Relaxed structures from a DFT study of an N vacancy near the interface of Si3N4 on Si(111)

They can include metastable forms and reference structures, such as a clean host or a free molecule. Learned potentials proposed many of the starting structures, and made any amorphous part.

A periodic cell (H50N165Si344, charge -1), relaxed in HSE06:
559
Lattice="11.5491 13.3358 0 -11.5491 13.3358 0 -0.9832 0.6514 26.3475" pbc="T T T"
Si -4.056 19.803 0.448
Si 1.634 3.375 0.507
Si -4.06 6.503 0.456
Si -0.335 6.706 0.467
Si 1.646 16.703 0.504
Si -0.344 20.015 0.482
Si 3.682 6.976 0.572
Si 1.807 10.207 0.613
Si 3.672 20.326 0.591
Si -5.827 10.213 0.708
Si 5.731 10.204 0.743
Si -8.056 13.513 0.725
Si -0.327 13.629 0.708
Si 11.192 13.643 0.713
Si -6.22 16.946 0.72
Si 1.777 23.54 0.652
Si 3.524 13.52 0.773
Si 5.332 16.981 0.752
Si -2.126 3.381 0.907
Si -2.201 10.233 0.911
Si -2.118 16.68 0.89
Si -2.214 23.564 0.938
Si -4.061 13.507 1.125
Si 1.711 5.697 1.163
Si -0.192 9.018 1.231
Si 7.537 13.568 1.2
Si 1.712 19.025 1.172
Si -0.212 22.333 1.267
Si -4.042 8.85 1.386
Si 7.509 8.825 1.402
Si 3.704 9.137 1.467
Si -7.852 9.15 1.474
Si -9.976 12.416 1.479
Si -6.082 12.406 1.54
Si 1.597 12.404 1.484
Si 5.514 12.419 1.54
Si -8.021 15.709 1.542
Si -6.056 19.109 1.532
Si -2.155 5.66 1.56
Si 3.541 15.723 1.566
Si -4.221 15.814 1.554
Si 7.324 15.87 1.622
Si -2.159 18.959 1.56
Si 5.495 19.141 1.556
Si -0.193 2.4 1.708
Si -0.178 15.725 1.704
Si -2.111 12.42 1.785
Si 9.448 12.408 1.829
Si 1.709 5.701 3.649
Si -0.196 9.026 3.694
Si 1.711 19.034 3.659
Si -0.201 22.354 3.72
Si -4.078 8.985 3.786
Si 7.474 8.976 3.799
Si -7.896 9.079 3.829
Si 3.654 9.076 3.821
Si -2.161 5.708 3.905
Si -9.909 12.407 3.854
Si -6.055 12.415 3.878
Si 1.648 12.404 3.856
Si 5.517 12.424 3.881
Si -7.971 15.725 3.889
Si 3.587 15.735 3.91
Si -4.123 15.764 3.904
Si -2.163 19.032 3.906
Si -6.006 19.095 3.89
Si 5.547 19.111 3.911
Si -0.228 2.383 4.016
Si -0.223 15.718 4.013
Si 7.433 15.787 3.954
Si -2.108 12.396 4.066
Si 9.448 12.39 4.104
Si 1.715 7.914 4.529
Si 1.718 21.247 4.539
Si -0.197 4.633 4.634
Si 3.596 4.621 4.619
Si -2.12 7.951 4.592
Si 7.442 11.247 4.604
Si -7.968 11.292 4.62
Si -4.113 11.255 4.585
Si 3.597 11.293 4.609
Si -0.195 17.967 4.641
Si 3.602 17.966 4.636
Si -2.123 21.274 4.609
Si -4.094 4.65 4.728
Si -6.004 7.979 4.69
Si 5.543 7.965 4.68
Si -0.198 11.216 4.673
Si -9.858 14.601 4.734
Si -6.035 14.636 4.68
Si -2.196 14.645 4.739
Si 1.697 14.603 4.734
Si 5.524 14.641 4.699
Si -4.101 17.962 4.702
Si -0.192 24.547 4.695
Si 9.356 14.645 4.761
Si 1.704 7.913 6.923
Si 1.707 21.249 6.935
Si -0.243 4.608 7.002
Si -2.156 7.941 6.96
Si -6.022 7.969 7.04
Si 5.525 7.961 7.031
Si -7.955 11.287 6.961
Si -4.133 11.284 6.958
Si -0.227 11.277 7.012
Si 3.602 11.288 6.95
Si 7.42 11.28 6.976
Si -6.028 14.635 7.034
Si -7.952 17.938 7.008
Si -0.24 17.949 7.009
Si 3.603 17.944 7.023
Si -4.094 17.955 7.046
Si -2.156 21.274 6.976
Si -0.222 24.609 7.032
Si -4.088 4.63 7.066
Si -9.864 14.612 7.08
Si -2.203 14.626 7.085
Si 1.689 14.617 7.079
Si 5.53 14.636 7.05
Si 9.349 14.623 7.104
Si -0.225 6.824 7.741
Si -2.193 10.176 7.686
Si 1.699 10.151 7.705
Si -2.187 23.511 7.708
Si 1.7 23.483 7.727
Si 1.663 3.512 7.843
Si 3.613 6.808 7.796
Si -4.095 6.854 7.793
Si -6.044 10.199 7.801
Si 5.505 10.193 7.8
Si -11.8 13.518 7.846
Si -7.929 13.484 7.794
Si -4.139 13.498 7.846
Si -0.251 13.521 7.827
Si 3.624 13.484 7.789
Si 1.668 16.854 7.849
Si -4.099 20.18 7.787
Si -0.222 20.165 7.759
Si 3.619 20.151 7.811
Si -2.174 3.503 7.869
Si 7.415 13.492 7.867
Si -2.176 16.842 7.856
Si -6.009 16.855 7.852
Si 5.547 16.858 7.863
Si -2.208 10.177 10.006
Si 1.686 10.182 10.027
Si -2.201 23.52 10.032
Si 1.686 23.518 10.049
Si -4.125 6.833 10.141
Si -0.237 6.806 10.086
Si -7.924 13.471 10.13
Si 3.63 13.473 10.12
Si -4.128 20.167 10.138
Si -0.233 20.157 10.108
Si -2.207 3.474 10.247
Si 1.636 3.514 10.221
Si 3.625 6.777 10.166
Si -6.057 10.194 10.162
Si 5.49 10.192 10.161
Si -4.16 13.491 10.236
Si -11.807 13.555 10.217
Si -0.256 13.559 10.196
Si -2.204 16.818 10.233
Si -5.985 16.854 10.24
Si 1.643 16.86 10.227
Si 3.63 20.122 10.182
Si 7.392 13.485 10.261
Si 5.569 16.853 10.251
Si -0.261 9.068 10.67
Si -0.258 22.418 10.72
Si -7.992 9.028 10.84
Si 3.553 9.019 10.819
Si -4.107 9.069 10.834
Si -2.186 12.372 10.834
Si -7.944 15.703 10.83
Si 3.611 15.702 10.831
Si -4.105 22.405 10.832
Si -2.191 5.732 10.877
Si -9.861 12.4 10.883
Si 1.692 12.403 10.86
Si 9.368 12.374 10.885
Si -2.19 19.075 10.877
Si 1.676 5.747 10.999
Si 1.68 19.096 11.016
Si -0.287 2.441 11.136
Si -6.081 12.368 11.107
Si 5.463 12.366 11.114
Si -4.108 15.69 11.148
Si -0.284 15.783 11.117
Si -5.991 19.066 11.113
Si 5.564 19.067 11.119
Si 7.439 15.682 11.172
Si -0.311 9.061 12.948
Si -0.305 22.432 13.008
Si 3.444 9.029 13.127
Si -2.203 12.347 13.145
Si -7.962 15.706 13.127
Si 3.59 15.708 13.127
Si -4.168 22.425 13.15
Si -2.194 5.779 13.2
Si -4.17 9.079 13.152
Si 9.346 12.352 13.208
Si -9.907 12.464 13.221
Si 1.647 12.468 13.194
Si -2.193 19.139 13.2
Si 3.452 22.383 13.152
Si 1.748 5.777 13.384
Si 1.758 19.15 13.406
Si -6.17 12.324 13.543
Si -0.331 2.55 13.585
Si 5.363 12.321 13.553
Si -4.103 15.645 13.621
Si -0.327 15.904 13.558
Si -5.936 19.082 13.567
Si 5.62 19.078 13.571
Si 7.436 15.63 13.654
Si -0.237 11.244 13.794
Si -2.204 8.024 13.856
Si -2.205 21.381 13.875
Si -0.237 24.608 13.9
Si 1.487 8.031 14.023
Si -6.134 8.101 14.005
Si 5.417 8.11 13.989
Si -4.116 11.252 13.991
Si 7.418 11.255 14.015
Si -9.895 14.716 14.043
Si 1.652 14.727 14.028
Si 3.346 11.106 14.145
Si -7.896 17.839 14.076
Si 3.654 17.846 14.069
Si 1.498 21.41 14.077
Si -0.269 4.998 14.234
Si -8.192 11.128 14.166
Si -0.262 18.369 14.232
Si -2.064 14.392 14.254
Si 9.479 14.391 14.329
Si -6.247 14.56 14.321
Si -3.888 4.618 14.375
Si 5.282 14.554 14.356
Si -3.889 17.975 14.363
H -3.909 11.069 15.457
H 7.609 11.078 15.484
N 0.056 11.17 15.521
N -1.892 8.162 15.568
N -6.204 8.724 15.619
N 5.377 8.776 15.587
N -1.901 21.537 15.595
N 0.078 24.576 15.642
N 0.989 8.374 15.728
N -9.596 14.826 15.745
N 1.939 14.851 15.727
N -7.989 17.257 15.682
N 3.559 17.267 15.672
N 2.932 10.42 15.762
N -8.604 10.466 15.799
N -1.793 13.565 15.802
H 7.037 15.411 15.843
H -4.447 15.463 15.8
N 0.993 21.779 15.791
N -0.55 5.792 15.859
N 9.747 13.591 15.905
N -0.548 19.191 15.853
H -2.186 9.054 15.953
N -6.779 14.591 16.039
N -3.384 18.055 16.049
H -2.204 22.432 15.966
N -3.373 4.663 16.06
N 4.748 14.595 16.075
H -5.439 8.417 16.214
H 6.171 8.516 16.163
Si 1.24 10.059 16.231
Si -0.45 7.555 16.302
Si -8.198 15.621 16.296
Si 3.328 15.637 16.3
Si -0.452 20.943 16.319
Si 1.274 23.458 16.315
H -10.044 14.187 16.404
H 1.501 14.171 16.366
Si -7.301 9.59 16.621
Si 4.247 9.582 16.601
Si -0.666 12.356 16.554
Si -1.785 4.917 16.743
Si -1.791 18.308 16.72
Si -0.676 25.733 16.695
N -4.385 15.544 16.811
H -0.197 16.512 16.817
H -0.219 3.095 16.89
N 7.145 15.494 16.852
N -1.142 16.748 17.086
N -1.148 3.367 17.177
N -4.548 12.999 17.23
Si -2.83 13.368 17.174
Si 8.658 13.384 17.249
Si -4.403 17.227 17.278
Si 7.138 17.193 17.287
Si -7.483 17.756 17.282
Si 4.063 17.774 17.267
N 6.943 12.992 17.374
Si -5.633 14.475 17.359
Si 5.86 14.466 17.435
H 3.213 7.597 17.474
H -3.385 7.825 17.509
N 0.597 13.06 17.506
N -5.866 17.938 17.499
N 5.682 17.923 17.487
H 3.208 20.969 17.527
H -3.385 21.24 17.549
N -1.928 11.898 17.623
H -8.104 12.444 17.558
H 3.321 12.383 17.57
H 2.046 18.796 17.637
H 2.032 5.407 17.679
N 3.655 8.47 17.746
N -6.394 10.594 17.663
N 5.122 10.598 17.673
N -10.98 13.065 17.744
N -1.97 25.246 17.704
N 3.611 21.866 17.788
N 0.86 10.338 17.879
N -8.261 16.255 17.864
N 3.256 16.299 17.861
N -0.727 8.084 18.017
Si -4.978 11.499 18.005
N 2.975 18.937 18.019
N -0.733 21.491 18.044
N 0.948 23.744 18.015
N 2.963 5.55 18.052
H 0.204 13.814 18.066
N -2.019 5.767 18.217
Si 6.469 11.533 18.168
N -2.007 19.155 18.205
H -11.343 13.858 18.265
Si -2.296 7.406 18.386
N -2.201 14.345 18.445
Si -1.847 16.008 18.443
Si -2.302 20.786 18.413
Si -1.894 2.653 18.526
N -3.747 10.345 18.474
N 3.011 12.075 18.485
N -8.391 12.188 18.495
N 9.275 14.333 18.541
N 7.734 10.389 18.583
Si 1.316 11.894 18.602
Si -10.053 11.942 18.704
N -3.352 16.908 18.677
N 8.15 16.889 18.709
H -1.494 5.379 18.992
Si 0.057 9.31 18.999
N -6.462 14.767 18.977
N 5 14.754 19.017
H -1.505 18.74 18.982
Si 0.055 22.68 19.034
Si 4.261 11.116 19.126
Si -2.328 11.164 19.094
Si -7.142 11.203 19.173
Si -2.39 24.537 19.172
Si -7.147 8.433 19.293
Si 4.415 8.353 19.264
N -5.463 8.125 19.357
N -5.689 12.077 19.441
Si -7.802 15.928 19.437
Si 3.711 15.956 19.433
N -5.443 21.424 19.368
H -4.317 14.306 19.474
Si -4.226 9.246 19.636
N 5.627 12.065 19.588
H 7.09 14.313 19.604
H 0.193 16.591 19.581
N -0.642 16.048 19.742
Si 3.062 18.973 19.741
Si -4.267 22.585 19.707
H 0.045 3.313 19.754
Si 3.069 5.604 19.773
N -0.719 2.66 19.867
N -1.319 10.015 19.949
Si -2.969 13.91 19.9
N -3.119 7.762 19.969
Si 8.438 13.921 19.962
H -9.655 14.671 20.028
N -3.106 21.125 20.012
N -1.256 23.466 19.998
Si -6.052 13.573 20.129
Si -3.858 4.171 20.196
N 3.697 7.143 20.167
N 4.087 9.767 20.203
N 0.842 11.953 20.168
H 2.108 14.474 20.193
Si -3.777 17.504 20.184
N 3.686 20.519 20.154
N -5.001 5.432 20.301
N 1.169 9.043 20.299
N -7.462 9.865 20.254
N -3 12.258 20.289
Si 5.099 13.544 20.263
N -7.495 17.522 20.283
N 3.999 17.563 20.279
N -4.94 18.747 20.31
N -10.106 11.972 20.434
N 8.473 12.271 20.383
N 1.149 22.354 20.352
Si -4.757 7.029 20.456
N -9.083 15.386 20.465
N 2.478 15.38 20.482
Si -4.745 20.347 20.483
N 1.554 6.133 20.611
N 1.55 19.464 20.607
Si 2.184 7.769 20.828
H -2.514 7.901 20.784
H -2.509 21.232 20.838
Si 2.192 21.069 20.855
N -2.359 4.447 20.979
N -2.269 17.794 20.954
N -4.386 9.914 21.177
N 7.128 9.911 21.248
Si 1.282 10.752 21.194
N -7.233 12.836 21.202
N -2.587 14.991 21.176
Si -1.453 16.253 21.217
N -4.818 16.571 21.22
N 6.62 16.583 21.21
Si -6.062 17.755 21.233
Si 5.42 17.802 21.243
Si -1.615 2.883 21.302
N 8.802 14.967 21.257
Si 1.342 23.835 21.379
N -5.135 14.002 21.533
Si -8.86 12.568 21.603
Si -1.28 10.039 21.723
Si -3.791 11.48 21.688
N 6.082 14.037 21.655
Si 7.747 11.468 21.788
Si 3.475 12.7 21.802
Si -1.322 23.329 21.771
Si 3.737 9.76 21.945
Si -7.792 9.75 22.017
N 2.774 11.142 21.988
Si -4.096 15.245 21.961
Si 7.251 15.234 21.984
N 0.981 3.873 22.093
Si 0.961 5.542 22.086
N -5.015 7.361 22.139
N 0.976 17.178 22.064
Si 0.966 18.85 22.084
Si -9.571 15.578 22.185
Si 2.092 15.561 22.207
N -5.056 20.668 22.165
N 2.728 8.415 22.36
N -8.855 11.006 22.354
N 2.727 21.714 22.369
Si -2.056 5.06 22.49
Si -4.98 8.984 22.512
N 0.197 10.445 22.468
N -2.41 11.062 22.544
Si -6.131 13.074 22.525
Si -2.028 18.356 22.496
N 0.133 23.729 22.525
N -9.153 13.821 22.64
Si -5.046 22.293 22.551
N -2.419 24.338 22.601
N -0.653 6.042 22.652
N -1.851 8.603 22.72
N 2.71 13.914 22.655
N -0.636 19.35 22.666
N -1.879 21.879 22.735
Si 5.427 13.036 22.87
N -6.305 18.297 22.903
N 5.221 18.384 22.912
N -6.474 9.611 23.043
N 5.039 9.687 23.032
N -4.984 11.906 22.974
N -1.554 3.432 23.128
N -1.505 16.727 23.115
H 2.875 5.707 23.236
N 6.713 11.95 23.154
N 0.637 15.109 23.238
N -11.032 15.157 23.224
H 2.904 19.055 23.191
N -3.388 5.577 23.315
N -8.231 16.08 23.308
N -3.377 18.869 23.302
Si -5.021 6.136 23.388
N 1.936 6.056 23.408
N 3.365 16.179 23.39
Si -5.023 19.411 23.393
N 1.956 19.363 23.397
Si 0.174 3.457 23.524
Si 0.22 16.741 23.513
N -3.792 15.205 23.646
N 7.689 15.285 23.649
Si -0.946 7.435 23.664
Si -2.607 9.825 23.727
Si -0.952 20.723 23.681
Si 2.094 7.71 23.803
Si 2.087 21.016 23.82
Si -2.648 23.082 23.765
Si -8.306 14.443 23.944
N -4.245 9.508 24.031
N -6.645 13.865 23.966
Si -7.139 17.188 24.038
Si 0.204 9.979 24.12
Si -5.553 10.668 24.053
Si 6.008 10.664 24.094
Si 3.36 14.555 24.07
Si 4.427 17.311 24.098
N -4.29 22.774 24.07
N 0.493 8.249 24.15
N 0.483 21.542 24.169
Si 0.164 23.261 24.187
N 5.003 13.991 24.286
Si -2.445 2.591 24.497
Si -5.245 14.796 24.546
Si -2.393 15.893 24.479
Si 6.346 14.99 24.699
N -1.372 10.134 24.867
H -9.649 11.327 24.918
H 1.905 11.438 24.899
Si -11.018 14.965 24.898
Si 0.59 14.952 24.917
N -5.961 16.268 24.906
N -1.417 23.381 24.913
Si -3.104 5.733 24.999
N 5.652 16.484 25.005
Si -3.102 19.019 24.993
H 3.97 21.587 25.048
N -1.781 6.888 25.143
H 3.95 8.339 25.051
N 0.56 3.436 25.203
N -4.735 6.45 25.158
N 3.072 7.857 25.206
N 1.121 10.89 25.225
H -1.454 11.076 25.228
H -6.615 12.233 25.184
N 0.585 16.758 25.199
H -5.248 16.918 25.229
N -4.731 19.732 25.155
N -1.787 20.184 25.155
N 3.047 21.208 25.221
N -1.262 1.41 25.319
H 4.999 12.249 25.275
N -9.416 14.282 25.347
N -1.218 14.725 25.313
H 6.37 17.16 25.251
H -8.087 18.952 25.344
N 1.068 24.202 25.262
H -1.517 24.318 25.282
N 5.144 11.247 25.422
N -6.42 11.25 25.382
N 2.178 14.306 25.395
N -7.595 18.073 25.422
H 3.282 18.941 25.423
N -2.871 4.033 25.492
N -2.853 17.321 25.476
N 3.916 18.159 25.478
H -3.955 13.221 25.584
H 7.71 13.457 25.618
H -3.386 11.26 25.822
N -4.523 14.018 25.834
H 8.158 11.269 25.851
N 7.225 14.285 25.947
